Relaxed structures from a DFT study of an adlayer of CHC on Si-terminated CoSi2(111)

They can include metastable forms and reference structures, such as a clean host or a free molecule. Learned potentials proposed many of the starting structures, and made any amorphous part.

A slab (C14Co36H7Si72), relaxed in rev-vdW-DF2 with the first 54 atoms held:
129
Lattice="11.3475 0 0 -5.6737 9.8272 0 0 0 30" pbc="T T F"
Si 0 2.184 6
Si 3.783 2.184 6
Si 7.565 2.184 6
Si -1.891 5.46 6
Si 1.891 5.46 6
Si 5.674 5.46 6
Si -3.782 8.735 6
Si 0 8.735 6
Si 3.783 8.735 6
Co 1.891 1.092 6.772
Co 5.674 1.092 6.772
Co 9.456 1.092 6.772
Co 0 4.368 6.772
Co 3.783 4.368 6.772
Co 7.565 4.368 6.772
Co -1.891 7.643 6.772
Co 1.891 7.643 6.772
Co 5.674 7.643 6.772
Si 0 0 7.544
Si 3.783 0 7.544
Si 7.565 0 7.544
Si -1.891 3.276 7.544
Si 1.891 3.276 7.544
Si 5.674 3.276 7.544
Si -3.783 6.552 7.544
Si 0 6.552 7.544
Si 3.783 6.552 7.544
Si 1.891 1.092 9.088
Si 5.674 1.092 9.088
Si 9.456 1.092 9.088
Si 0 4.368 9.088
Si 3.783 4.368 9.088
Si 7.565 4.368 9.088
Si -1.891 7.643 9.088
Si 1.891 7.643 9.088
Si 5.674 7.643 9.088
Co 0 0 9.861
Co 3.783 0 9.861
Co 7.565 0 9.861
Co -1.891 3.276 9.861
Co 1.891 3.276 9.861
Co 5.674 3.276 9.861
Co -3.783 6.552 9.861
Co 0 6.552 9.861
Co 3.783 6.552 9.861
Si 0 2.184 10.633
Si 3.783 2.184 10.633
Si 7.565 2.184 10.633
Si -1.891 5.46 10.633
Si 1.891 5.46 10.633
Si 5.674 5.46 10.633
Si -3.782 8.735 10.633
Si 0 8.735 10.633
Si 3.783 8.735 10.633
Si 0 0.004 12.172
Si 3.781 0.032 12.176
Si 7.593 0.01 12.177
Si 1.872 3.267 12.178
Si 5.68 3.287 12.191
Si 9.44 3.265 12.182
Si -0.014 6.547 12.177
Si 3.789 6.525 12.187
Si 7.561 6.549 12.184
Co 1.875 5.438 12.945
Co 3.814 8.721 12.94
Co -3.78 8.752 12.926
Co 0.006 8.766 12.902
Co -0.025 2.177 12.963
Co 3.775 2.217 12.966
Co 7.562 2.182 12.988
Co -1.904 5.432 12.965
Co 5.69 5.458 13.002
Si -1.881 7.649 13.645
Si 1.894 7.644 13.635
Si 1.884 1.105 13.727
Si 5.657 1.107 13.732
Si 9.445 1.066 13.742
Si -0.012 4.355 13.748
Si 3.777 4.396 13.764
Si 7.564 4.356 13.801
Si 5.705 7.648 13.755
Si -0.036 2.151 15.231
Si 3.732 2.196 15.241
Si -1.884 5.5 15.242
Si 1.819 5.47 15.228
Si 3.824 8.694 15.213
Si -3.717 8.766 15.195
Si 0.024 8.762 15.164
Si 7.577 2.13 15.277
Si 5.685 5.489 15.306
Co 1.888 7.643 15.898
Co -1.843 7.657 15.909
Co 9.4 1 16.111
Co 1.859 1.13 16.131
Co 5.575 1.115 16.107
Co -0.041 4.325 16.148
Co 3.747 4.478 16.107
Co 5.794 7.681 16.149
Co 7.562 4.312 16.216
Si 0.023 0.002 16.698
Si 1.87 3.298 16.684
Si 5.68 3.269 16.707
Si 9.434 3.289 16.741
Si 3.7 6.658 16.734
Si 1.839 9.703 16.74
Si -3.629 6.651 16.8
Si 0.015 6.706 16.771
Si -1.878 9.683 16.809
C 2.246 0.685 17.831
C 6.032 0.781 17.812
C 9.76 1.919 17.844
C 4.337 3.677 17.818
C -0.011 4.947 17.833
C 5.233 7.442 17.835
C 7.689 4.942 17.899
C 10.274 0.712 18.101
C 3.038 3.885 18.076
C 3.031 0.086 18.649
C 6.892 0.241 18.603
C 0.049 5.947 18.632
C 4.301 7.022 18.611
C 7.816 5.943 18.684
H 2.64 4.444 18.934
H 10.019 0.081 18.963
H 7.232 0.003 19.602
H 0.046 6.384 19.621
H 3.892 6.828 19.593
H -2.362 9.588 19.641
H -3.417 6.403 19.655

A slab (C14Co36H7Si72), relaxed in rev-vdW-DF2 with the first 54 atoms held:
129
Lattice="11.3475 0 0 -5.6737 9.8272 0 0 0 30" pbc="T T F"
Si 0 2.184 6
Si 3.783 2.184 6
Si 7.565 2.184 6
Si -1.891 5.46 6
Si 1.891 5.46 6
Si 5.674 5.46 6
Si -3.782 8.735 6
Si 0 8.735 6
Si 3.783 8.735 6
Co 1.891 1.092 6.772
Co 5.674 1.092 6.772
Co 9.456 1.092 6.772
Co 0 4.368 6.772
Co 3.783 4.368 6.772
Co 7.565 4.368 6.772
Co -1.891 7.643 6.772
Co 1.891 7.643 6.772
Co 5.674 7.643 6.772
Si 0 0 7.544
Si 3.783 0 7.544
Si 7.565 0 7.544
Si -1.891 3.276 7.544
Si 1.891 3.276 7.544
Si 5.674 3.276 7.544
Si -3.783 6.552 7.544
Si 0 6.552 7.544
Si 3.783 6.552 7.544
Si 1.891 1.092 9.088
Si 5.674 1.092 9.088
Si 9.456 1.092 9.088
Si 0 4.368 9.088
Si 3.783 4.368 9.088
Si 7.565 4.368 9.088
Si -1.891 7.643 9.088
Si 1.891 7.643 9.088
Si 5.674 7.643 9.088
Co 0 0 9.861
Co 3.783 0 9.861
Co 7.565 0 9.861
Co -1.891 3.276 9.861
Co 1.891 3.276 9.861
Co 5.674 3.276 9.861
Co -3.783 6.552 9.861
Co 0 6.552 9.861
Co 3.783 6.552 9.861
Si 0 2.184 10.633
Si 3.783 2.184 10.633
Si 7.565 2.184 10.633
Si -1.891 5.46 10.633
Si 1.891 5.46 10.633
Si 5.674 5.46 10.633
Si -3.782 8.735 10.633
Si 0 8.735 10.633
Si 3.783 8.735 10.633
Si 3.789 0.019 12.175
Si 7.595 0.01 12.179
Si -1.887 3.273 12.174
Si 1.864 3.273 12.182
Si 5.677 3.295 12.187
Si -0.009 6.539 12.177
Si 3.782 6.53 12.191
Si 7.56 6.557 12.184
Si 5.661 9.815 12.179
Co 0.024 8.741 12.904
Co -3.778 8.754 12.932
Co -0.028 2.167 12.966
Co 3.765 2.217 12.954
Co 7.585 2.202 12.955
Co -1.904 5.436 12.954
Co 1.872 5.449 12.957
Co 5.683 5.469 12.996
Co 3.791 8.708 12.972
Si 5.673 1.107 13.639
Si -1.878 7.646 13.648
Si 1.884 1.107 13.732
Si -0.015 4.357 13.742
Si 1.89 7.632 13.729
Si 9.438 1.063 13.751
Si 3.774 4.399 13.76
Si 7.562 4.372 13.786
Si 5.699 7.657 13.763
Si -0.038 2.148 15.232
Si 3.732 2.207 15.239
Si 7.575 2.195 15.229
Si -1.899 5.511 15.226
Si 1.825 5.466 15.238
Si -3.702 8.786 15.211
Si 0.028 8.765 15.161
Si 5.692 5.476 15.299
Si 3.769 8.71 15.257
Co 5.616 1.133 15.897
Co -1.842 7.675 15.914
Co 9.368 1.003 16.133
Co 1.853 1.131 16.142
Co -0.044 4.325 16.138
Co 3.752 4.466 16.104
Co 1.867 7.604 16.119
Co 5.795 7.7 16.133
Co 7.553 4.343 16.215
Si 0.012 0.015 16.704
Si 5.688 3.187 16.738
Si 1.874 3.287 16.691
Si 9.415 3.298 16.733
Si 3.792 6.613 16.716
Si 7.364 0.079 16.753
Si -3.631 6.676 16.794
Si -0.099 6.665 16.834
Si -1.781 9.762 16.78
C 2.305 0.702 17.828
C 9.729 1.925 17.839
C 4.356 3.684 17.836
C -0.056 4.892 17.844
C 5.269 7.433 17.829
C 1.61 8.165 17.804
C 7.676 4.974 17.898
C 10.245 0.716 18.098
C 3.044 3.895 18.058
C 3.135 0.165 18.64
C 4.38 6.932 18.604
C 1.486 9.195 18.578
C -0.092 5.865 18.678
C 7.808 5.972 18.684
H 9.957 0.074 18.941
H 2.643 4.5 18.884
H 3.977 6.705 19.581
H 1.226 9.589 19.553
H -2.201 9.711 19.627
H -0.153 6.257 19.683
H -3.429 6.437 19.652

A slab (C18Co36H9Si72), relaxed in rev-vdW-DF2 with the first 54 atoms held:
135
Lattice="11.3475 0 0 -5.6737 9.8272 0 0 0 30" pbc="T T F"
Si 0 2.184 6
Si 3.783 2.184 6
Si 7.565 2.184 6
Si -1.891 5.46 6
Si 1.891 5.46 6
Si 5.674 5.46 6
Si -3.782 8.735 6
Si 0 8.735 6
Si 3.783 8.735 6
Co 1.891 1.092 6.772
Co 5.674 1.092 6.772
Co 9.456 1.092 6.772
Co 0 4.368 6.772
Co 3.783 4.368 6.772
Co 7.565 4.368 6.772
Co -1.891 7.643 6.772
Co 1.891 7.643 6.772
Co 5.674 7.643 6.772
Si 0 0 7.544
Si 3.783 0 7.544
Si 7.565 0 7.544
Si -1.891 3.276 7.544
Si 1.891 3.276 7.544
Si 5.674 3.276 7.544
Si -3.783 6.552 7.544
Si 0 6.552 7.544
Si 3.783 6.552 7.544
Si 1.891 1.092 9.088
Si 5.674 1.092 9.088
Si 9.456 1.092 9.088
Si 0 4.368 9.088
Si 3.783 4.368 9.088
Si 7.565 4.368 9.088
Si -1.891 7.643 9.088
Si 1.891 7.643 9.088
Si 5.674 7.643 9.088
Co 0 0 9.861
Co 3.783 0 9.861
Co 7.565 0 9.861
Co -1.891 3.276 9.861
Co 1.891 3.276 9.861
Co 5.674 3.276 9.861
Co -3.783 6.552 9.861
Co 0 6.552 9.861
Co 3.783 6.552 9.861
Si 0 2.184 10.633
Si 3.783 2.184 10.633
Si 7.565 2.184 10.633
Si -1.891 5.46 10.633
Si 1.891 5.46 10.633
Si 5.674 5.46 10.633
Si -3.782 8.735 10.633
Si 0 8.735 10.633
Si 3.783 8.735 10.633
Si 3.773 0.008 12.176
Si 7.556 0.008 12.176
Si 11.338 0.008 12.176
Si 1.882 3.283 12.176
Si 5.664 3.283 12.176
Si 9.447 3.283 12.176
Si -0.009 6.559 12.176
Si 3.773 6.559 12.176
Si 7.556 6.559 12.176
Co -0.009 2.195 12.959
Co 3.774 2.195 12.959
Co 7.556 2.195 12.959
Co -1.9 5.471 12.959
Co 1.882 5.471 12.959
Co 5.665 5.471 12.959
Co -3.791 8.747 12.959
Co -0.009 8.747 12.959
Co 3.774 8.747 12.959
Si 1.881 1.105 13.723
Si 5.663 1.105 13.723
Si 9.446 1.105 13.723
Si -0.01 4.381 13.723
Si 3.772 4.381 13.723
Si 7.555 4.381 13.723
Si -1.902 7.657 13.723
Si 1.881 7.656 13.723
Si 5.663 7.657 13.723
Si -0.023 2.214 15.218
Si 3.759 2.214 15.219
Si 7.542 2.214 15.219
Si -1.914 5.49 15.218
Si 1.868 5.49 15.219
Si 5.651 5.49 15.219
Si -3.805 8.765 15.218
Si -0.023 8.765 15.219
Si 3.759 8.765 15.219
Co 1.866 1.063 16.115
Co 5.648 1.063 16.115
Co 9.431 1.063 16.115
Co -0.025 4.339 16.115
Co 3.757 4.339 16.115
Co 7.54 4.339 16.116
Co -1.917 7.614 16.115
Co 1.866 7.614 16.115
Co 5.649 7.615 16.116
Si 3.758 0.035 16.742
Si 7.54 0.036 16.742
Si 11.323 0.035 16.74
Si 1.867 3.311 16.741
Si 5.649 3.311 16.741
Si 9.432 3.311 16.741
Si -0.025 6.587 16.741
Si 3.758 6.587 16.742
Si 7.54 6.587 16.741
C 1.863 1.635 17.825
C 5.646 1.636 17.825
C 9.429 1.635 17.825
C -0.028 4.91 17.824
C 3.755 4.91 17.825
C 7.538 4.912 17.825
C -1.919 8.187 17.825
C 1.864 8.186 17.824
C 5.646 8.188 17.826
C 1.86 2.613 18.648
C 5.642 2.613 18.649
C 9.425 2.613 18.648
C -0.032 5.888 18.648
C 3.752 5.889 18.648
C 7.534 5.889 18.65
C -1.923 9.165 18.648
C 1.861 9.164 18.647
C 5.643 9.165 18.651
H 1.859 3.068 19.628
H 5.642 3.068 19.629
H 9.425 3.068 19.628
H -0.033 6.344 19.628
H 3.752 6.344 19.628
H 7.533 6.344 19.629
H -1.924 9.619 19.629
H 1.86 9.619 19.627
H 5.642 9.621 19.63

A slab (C18Co36H9Si72), relaxed in rev-vdW-DF2 with the first 54 atoms held:
135
Lattice="11.3475 0 0 -5.6737 9.8272 0 0 0 30" pbc="T T F"
Si 0 2.184 6
Si 3.783 2.184 6
Si 7.565 2.184 6
Si -1.891 5.46 6
Si 1.891 5.46 6
Si 5.674 5.46 6
Si -3.782 8.735 6
Si 0 8.735 6
Si 3.783 8.735 6
Co 1.891 1.092 6.772
Co 5.674 1.092 6.772
Co 9.456 1.092 6.772
Co 0 4.368 6.772
Co 3.783 4.368 6.772
Co 7.565 4.368 6.772
Co -1.891 7.643 6.772
Co 1.891 7.643 6.772
Co 5.674 7.643 6.772
Si 0 0 7.544
Si 3.783 0 7.544
Si 7.565 0 7.544
Si -1.891 3.276 7.544
Si 1.891 3.276 7.544
Si 5.674 3.276 7.544
Si -3.783 6.552 7.544
Si 0 6.552 7.544
Si 3.783 6.552 7.544
Si 1.891 1.092 9.088
Si 5.674 1.092 9.088
Si 9.456 1.092 9.088
Si 0 4.368 9.088
Si 3.783 4.368 9.088
Si 7.565 4.368 9.088
Si -1.891 7.643 9.088
Si 1.891 7.643 9.088
Si 5.674 7.643 9.088
Co 0 0 9.861
Co 3.783 0 9.861
Co 7.565 0 9.861
Co -1.891 3.276 9.861
Co 1.891 3.276 9.861
Co 5.674 3.276 9.861
Co -3.783 6.552 9.861
Co 0 6.552 9.861
Co 3.783 6.552 9.861
Si 0 2.184 10.633
Si 3.783 2.184 10.633
Si 7.565 2.184 10.633
Si -1.891 5.46 10.633
Si 1.891 5.46 10.633
Si 5.674 5.46 10.633
Si -3.782 8.735 10.633
Si 0 8.735 10.633
Si 3.783 8.735 10.633
Si 7.547 0.017 12.177
Si 1.882 3.272 12.174
Si 5.655 3.292 12.177
Si 9.462 3.261 12.178
Si -0.009 6.548 12.174
Si 7.57 6.537 12.178
Si 3.764 6.568 12.177
Si -1.901 9.823 12.174
Si 5.679 9.812 12.178
Co 0.007 2.163 12.968
Co 3.771 2.184 12.95
Co 7.547 2.208 12.957
Co -1.884 5.439 12.968
Co 1.88 5.46 12.95
Co 5.656 5.483 12.957
Co -3.775 8.715 12.968
Co -0.011 8.736 12.95
Co 3.764 8.759 12.957
Si 1.896 1.071 13.735
Si 5.661 1.096 13.714
Si 9.435 1.115 13.726
Si 0.005 4.346 13.735
Si 3.77 4.371 13.714
Si 7.544 4.391 13.726
Si -1.886 7.622 13.735
Si 1.879 7.647 13.714
Si 5.653 7.667 13.726
Si 0.018 2.132 15.236
Si 3.749 2.203 15.21
Si 7.523 2.236 15.222
Si -1.873 5.408 15.236
Si 1.858 5.479 15.21
Si 5.632 5.511 15.222
Si -3.764 8.684 15.236
Si -0.033 8.755 15.21
Si 3.741 8.787 15.222
Co 1.9 1 16.136
Co 5.629 1.068 16.087
Co 9.371 1.134 16.115
Co 0.009 4.276 16.136
Co 3.738 4.343 16.087
Co 7.48 4.41 16.116
Co -1.882 7.551 16.136
Co 1.847 7.619 16.087
Co 5.589 7.685 16.116
Si 7.514 0.044 16.713
Si 5.623 3.32 16.713
Si 3.732 6.595 16.713
Si 1.901 3.271 16.784
Si 9.451 3.271 16.761
Si 0.01 6.547 16.784
Si 7.56 6.547 16.762
Si -1.881 9.823 16.784
Si 5.669 9.822 16.761
C 9.915 0.936 17.819
C 2.062 1.566 17.834
C 5.61 1.646 17.796
C 8.024 4.211 17.819
C 0.171 4.841 17.834
C 3.719 4.922 17.796
C 6.133 7.487 17.819
C -1.72 8.117 17.834
C 1.827 8.197 17.796
C 10.763 0.441 18.639
C 2.071 2.558 18.648
C 5.596 2.611 18.629
C 8.872 3.716 18.639
C 0.181 5.833 18.648
C 3.705 5.887 18.628
C 6.981 6.992 18.639
C -1.711 9.109 18.647
C 1.814 9.163 18.628
H -0.142 0.317 19.617
H 2.205 2.986 19.632
H 5.603 3.08 19.601
H -2.033 3.592 19.617
H 0.314 6.261 19.632
H 3.711 6.355 19.601
H -3.925 6.868 19.617
H -1.576 9.536 19.632
H 1.819 9.631 19.601

A slab (C18Co36H9Si72), relaxed in rev-vdW-DF2 with the first 54 atoms held:
135
Lattice="11.3475 0 0 -5.6737 9.8272 0 0 0 30" pbc="T T F"
Si 0 2.184 6
Si 3.783 2.184 6
Si 7.565 2.184 6
Si -1.891 5.46 6
Si 1.891 5.46 6
Si 5.674 5.46 6
Si -3.782 8.735 6
Si 0 8.735 6
Si 3.783 8.735 6
Co 1.891 1.092 6.772
Co 5.674 1.092 6.772
Co 9.456 1.092 6.772
Co 0 4.368 6.772
Co 3.783 4.368 6.772
Co 7.565 4.368 6.772
Co -1.891 7.643 6.772
Co 1.891 7.643 6.772
Co 5.674 7.643 6.772
Si 0 0 7.544
Si 3.783 0 7.544
Si 7.565 0 7.544
Si -1.891 3.276 7.544
Si 1.891 3.276 7.544
Si 5.674 3.276 7.544
Si -3.783 6.552 7.544
Si 0 6.552 7.544
Si 3.783 6.552 7.544
Si 1.891 1.092 9.088
Si 5.674 1.092 9.088
Si 9.456 1.092 9.088
Si 0 4.368 9.088
Si 3.783 4.368 9.088
Si 7.565 4.368 9.088
Si -1.891 7.643 9.088
Si 1.891 7.643 9.088
Si 5.674 7.643 9.088
Co 0 0 9.861
Co 3.783 0 9.861
Co 7.565 0 9.861
Co -1.891 3.276 9.861
Co 1.891 3.276 9.861
Co 5.674 3.276 9.861
Co -3.783 6.552 9.861
Co 0 6.552 9.861
Co 3.783 6.552 9.861
Si 0 2.184 10.633
Si 3.783 2.184 10.633
Si 7.565 2.184 10.633
Si -1.891 5.46 10.633
Si 1.891 5.46 10.633
Si 5.674 5.46 10.633
Si -3.782 8.735 10.633
Si 0 8.735 10.633
Si 3.783 8.735 10.633
Si 0.003 0 12.185
Si 3.784 -0.001 12.185
Si -1.883 3.275 12.176
Si 1.892 3.274 12.187
Si 5.668 3.273 12.176
Si -3.778 6.559 12.18
Si 0.018 6.565 12.181
Si 3.774 6.563 12.181
Si 1.894 9.815 12.18
Co 7.567 2.168 12.938
Co -1.864 5.477 12.934
Co 5.658 5.474 12.936
Co 0.003 2.184 12.961
Co 3.783 2.184 12.96
Co 1.896 5.463 12.957
Co -3.779 8.745 12.961
Co 0.003 8.742 12.968
Co 3.787 8.741 12.968
Si 7.571 4.383 13.618
Si 1.892 1.097 13.743
Si 5.674 1.101 13.737
Si 9.457 1.101 13.738
Si 0.003 4.376 13.729
Si 3.784 4.376 13.729
Si -1.896 7.654 13.744
Si 1.893 7.651 13.738
Si 5.682 7.655 13.745
Si -0.022 2.219 15.232
Si 3.786 2.219 15.233
Si 7.555 2.211 15.203
Si -1.909 5.503 15.218
Si 1.883 5.488 15.229
Si 5.676 5.504 15.221
Si -0.015 8.774 15.24
Si 3.781 8.774 15.24
Si -3.791 8.73 15.253
Co 7.557 4.373 15.863
Co 1.88 1.058 16.109
Co 5.666 1.084 16.13
Co 9.444 1.084 16.13
Co -0.011 4.336 16.102
Co 3.776 4.337 16.102
Co -1.912 7.617 16.128
Co 1.882 7.614 16.124
Co 5.676 7.618 16.128
Si 1.882 3.31 16.736
Si 5.768 3.383 16.737
Si 9.347 3.381 16.732
Si -0.015 0.043 16.756
Si 3.778 0.042 16.754
Si 7.556 0.044 16.752
Si 7.555 6.419 16.836
Si -0.023 6.579 16.75
Si 3.789 6.579 16.753
C 1.881 1.63 17.816
C 5.712 1.698 17.826
C 9.392 1.699 17.827
C -0.044 4.888 17.817
C 3.817 4.887 17.818
C -1.913 8.191 17.831
C 1.884 8.187 17.834
C 5.673 8.193 17.832
C 1.883 2.611 18.638
C 5.803 2.678 18.639
C 9.302 2.682 18.637
C -0.054 5.867 18.641
C 3.826 5.865 18.643
C -1.891 9.172 18.65
C 7.555 6.111 18.662
C 1.883 9.163 18.658
C 5.652 9.173 18.652
H 1.89 3.064 19.619
H 5.908 3.17 19.595
H 9.193 3.179 19.59
H -0.124 6.313 19.623
H 3.913 6.309 19.625
H -1.897 9.621 19.632
H 1.889 9.622 19.635
H 5.666 9.621 19.635
C 7.554 5.831 19.852
H 7.556 5.612 20.901

A slab (C18Co36H9Si72), relaxed in rev-vdW-DF2 with the first 54 atoms held:
135
Lattice="11.3475 0 0 -5.6737 9.8272 0 0 0 30" pbc="T T F"
Si 0 2.184 6
Si 3.783 2.184 6
Si 7.565 2.184 6
Si -1.891 5.46 6
Si 1.891 5.46 6
Si 5.674 5.46 6
Si -3.782 8.735 6
Si 0 8.735 6
Si 3.783 8.735 6
Co 1.891 1.092 6.772
Co 5.674 1.092 6.772
Co 9.456 1.092 6.772
Co 0 4.368 6.772
Co 3.783 4.368 6.772
Co 7.565 4.368 6.772
Co -1.891 7.643 6.772
Co 1.891 7.643 6.772
Co 5.674 7.643 6.772
Si 0 0 7.544
Si 3.783 0 7.544
Si 7.565 0 7.544
Si -1.891 3.276 7.544
Si 1.891 3.276 7.544
Si 5.674 3.276 7.544
Si -3.783 6.552 7.544
Si 0 6.552 7.544
Si 3.783 6.552 7.544
Si 1.891 1.092 9.088
Si 5.674 1.092 9.088
Si 9.456 1.092 9.088
Si 0 4.368 9.088
Si 3.783 4.368 9.088
Si 7.565 4.368 9.088
Si -1.891 7.643 9.088
Si 1.891 7.643 9.088
Si 5.674 7.643 9.088
Co 0 0 9.861
Co 3.783 0 9.861
Co 7.565 0 9.861
Co -1.891 3.276 9.861
Co 1.891 3.276 9.861
Co 5.674 3.276 9.861
Co -3.783 6.552 9.861
Co 0 6.552 9.861
Co 3.783 6.552 9.861
Si 0 2.184 10.633
Si 3.783 2.184 10.633
Si 7.565 2.184 10.633
Si -1.891 5.46 10.633
Si 1.891 5.46 10.633
Si 5.674 5.46 10.633
Si -3.782 8.735 10.633
Si 0 8.735 10.633
Si 3.783 8.735 10.633
Si 3.788 0.006 12.177
Si 7.571 0.017 12.178
Si -1.877 3.278 12.178
Si 1.89 3.27 12.176
Si 5.667 3.281 12.177
Si 3.761 6.549 12.177
Si 7.559 6.541 12.179
Si -0.01 6.566 12.178
Si -5.663 9.811 12.177
Co 0.009 2.163 12.957
Co 3.782 2.186 12.973
Co 7.568 2.208 12.951
Co -1.892 5.461 12.971
Co 1.867 5.454 12.951
Co 5.649 5.463 12.957
Co -3.765 8.722 12.953
Co 3.781 8.736 12.954
Co 0.01 8.756 12.96
Si 1.901 1.079 13.735
Si 5.678 1.112 13.736
Si 9.45 1.091 13.715
Si -0.018 4.348 13.725
Si 3.761 4.368 13.734
Si 7.551 4.393 13.726
Si -1.869 7.642 13.729
Si 1.892 7.645 13.717
Si 5.671 7.651 13.716
Si 0.028 2.149 15.221
Si 7.583 2.227 15.207
Si 1.837 5.467 15.208
Si 5.615 5.456 15.223
Si -3.765 8.699 15.209
Si 3.777 8.74 15.225
Si 0.009 8.787 15.226
Si 3.776 2.189 15.254
Si -1.898 5.463 15.256
Co 1.908 1.033 16.133
Co 5.712 1.148 16.132
Co 9.418 1.105 16.088
Co -0.036 4.296 16.108
Co 3.707 4.388 16.131
Co 7.505 4.434 16.11
Co 1.895 7.62 16.09
Co -1.82 7.659 16.116
Co 5.69 7.675 16.089
Si 7.563 0.047 16.727
Si 9.446 3.248 16.748
Si 3.739 6.541 16.73
Si 7.529 6.574 16.75
Si -5.647 9.81 16.728
Si 1.861 3.307 16.772
Si 5.697 3.288 16.767
Si 0.025 6.57 16.753
Si -1.907 9.799 16.769
C 5.23 0.832 17.834
C 9.943 0.877 17.796
C 1.884 1.609 17.835
C 7.917 4.018 17.809
C 4.217 4.116 17.831
C 0.14 4.854 17.807
C 5.232 7.335 17.797
C -2.386 7.505 17.814
C 1.841 8.19 17.798
C 4.394 0.302 18.645
C 10.768 0.383 18.632
C 1.842 2.597 18.647
C 8.758 3.478 18.615
C 5.093 3.655 18.642
C 0.192 5.854 18.611
C 4.39 6.866 18.631
C -3.275 7.05 18.62
C 1.856 9.149 18.636
H 4.021 0.068 19.631
H 11.18 0.191 19.611
H 1.847 3.035 19.634
H 9.09 3.193 19.603
H 5.469 3.429 19.629
H 0.31 6.277 19.6
H 4.021 6.605 19.611
H -3.687 6.898 19.608
H 1.836 9.604 19.614

A slab (C24Co36H12Si72), relaxed in rev-vdW-DF2 with the first 54 atoms held:
144
Lattice="11.3475 0 0 -5.6737 9.8272 0 0 0 30" pbc="T T F"
Si 0 2.184 6
Si 3.783 2.184 6
Si 7.565 2.184 6
Si -1.891 5.46 6
Si 1.891 5.46 6
Si 5.674 5.46 6
Si -3.782 8.735 6
Si 0 8.735 6
Si 3.783 8.735 6
Co 1.891 1.092 6.772
Co 5.674 1.092 6.772
Co 9.456 1.092 6.772
Co 0 4.368 6.772
Co 3.783 4.368 6.772
Co 7.565 4.368 6.772
Co -1.891 7.643 6.772
Co 1.891 7.643 6.772
Co 5.674 7.643 6.772
Si 0 0 7.544
Si 3.783 0 7.544
Si 7.565 0 7.544
Si -1.891 3.276 7.544
Si 1.891 3.276 7.544
Si 5.674 3.276 7.544
Si -3.783 6.552 7.544
Si 0 6.552 7.544
Si 3.783 6.552 7.544
Si 1.891 1.092 9.088
Si 5.674 1.092 9.088
Si 9.456 1.092 9.088
Si 0 4.368 9.088
Si 3.783 4.368 9.088
Si 7.565 4.368 9.088
Si -1.891 7.643 9.088
Si 1.891 7.643 9.088
Si 5.674 7.643 9.088
Co 0 0 9.861
Co 3.783 0 9.861
Co 7.565 0 9.861
Co -1.891 3.276 9.861
Co 1.891 3.276 9.861
Co 5.674 3.276 9.861
Co -3.783 6.552 9.861
Co 0 6.552 9.861
Co 3.783 6.552 9.861
Si 0 2.184 10.633
Si 3.783 2.184 10.633
Si 7.565 2.184 10.633
Si -1.891 5.46 10.633
Si 1.891 5.46 10.633
Si 5.674 5.46 10.633
Si -3.782 8.735 10.633
Si 0 8.735 10.633
Si 3.783 8.735 10.633
Si -1.85 3.224 12.147
Si 0.046 0.02 12.189
Si 1.919 3.261 12.195
Si 5.649 3.258 12.163
Si 0.053 6.536 12.17
Si 7.564 6.546 12.165
Si 3.831 6.566 12.2
Si -1.899 9.821 12.192
Si 1.904 9.797 12.174
Co 7.56 2.128 12.925
Co -1.828 5.429 12.873
Co -0.009 8.719 12.927
Co 0.024 2.196 12.977
Co 3.803 2.166 12.987
Co 1.944 5.446 12.956
Co -3.768 8.712 12.97
Co 3.833 8.794 12.976
Co 5.684 5.44 13.091
Si 7.616 4.31 13.428
Si 1.908 7.655 13.636
Si -1.886 7.613 13.713
Si 5.646 1.045 13.752
Si 1.894 1.08 13.777
Si 9.474 1.165 13.785
Si 3.754 4.323 13.809
Si 0.034 4.378 13.765
Si 5.679 7.688 13.775
Si -2.1 5.378 15.055
Si 7.473 2.156 15.174
Si -0.072 8.703 15.214
Si 3.718 2.121 15.299
Si 0.042 2.261 15.334
Si 1.901 5.48 15.267
Si 5.365 5.65 15.329
Si -3.775 8.738 15.301
Si 3.796 8.905 15.262
Co 7.222 4.496 15.601
Co 1.976 7.705 15.92
Co -1.901 7.538 16.035
Co 1.87 1.035 16.109
Co -0.045 4.549 16.113
Co 5.663 1.006 16.166
Co 9.371 1.292 16.166
Co 3.693 4.343 16.237
Co 5.534 7.788 16.165
C 8.28 3.155 16.691
Si 7.452 6.422 16.694
Si 5.568 3.137 16.804
C -1.367 5.705 16.84
Si 3.681 6.582 16.918
Si 0.19 6.789 16.861
Si -1.942 9.701 16.886
Si 1.908 9.82 16.996
C 4.695 9.562 17.077
Si -1.329 3.202 17.314
Si 1.757 3.884 17.386
C 7.194 3.661 17.469
C 1.476 2.069 17.736
C -2.325 6.315 17.68
C 1.549 8.116 17.727
Si 0.7 0.086 17.842
C 9.277 0.218 17.833
C 6.404 7.501 17.82
C 6.166 1.044 17.969
C 4.07 3.727 17.966
H 7.375 4.212 18.399
C 0.636 7.533 18.497
H -2.14 6.633 18.712
C 3.799 6.709 18.742
C -1.951 9.535 18.729
H 9.381 0.62 18.848
C -4.634 8.316 18.793
C 0.897 1.58 18.858
C 1.473 4.643 19.047
C -1.591 3.251 19.133
C 4.234 3.26 19.104
C 6.526 1.136 19.152
H 0.236 7.724 19.491
H 0.688 2.093 19.797
H -4.202 8.198 19.784
C 3.963 6.833 19.942
C -1.945 9.463 19.948
H 4.323 2.814 20.074
H 6.871 1.205 20.165
C 1.133 4.895 20.191
C 9.41 3.319 20.3
H 4.096 6.92 21.001
H -1.953 9.398 21.018
H 0.836 5.172 21.182
H 9.143 3.383 21.335
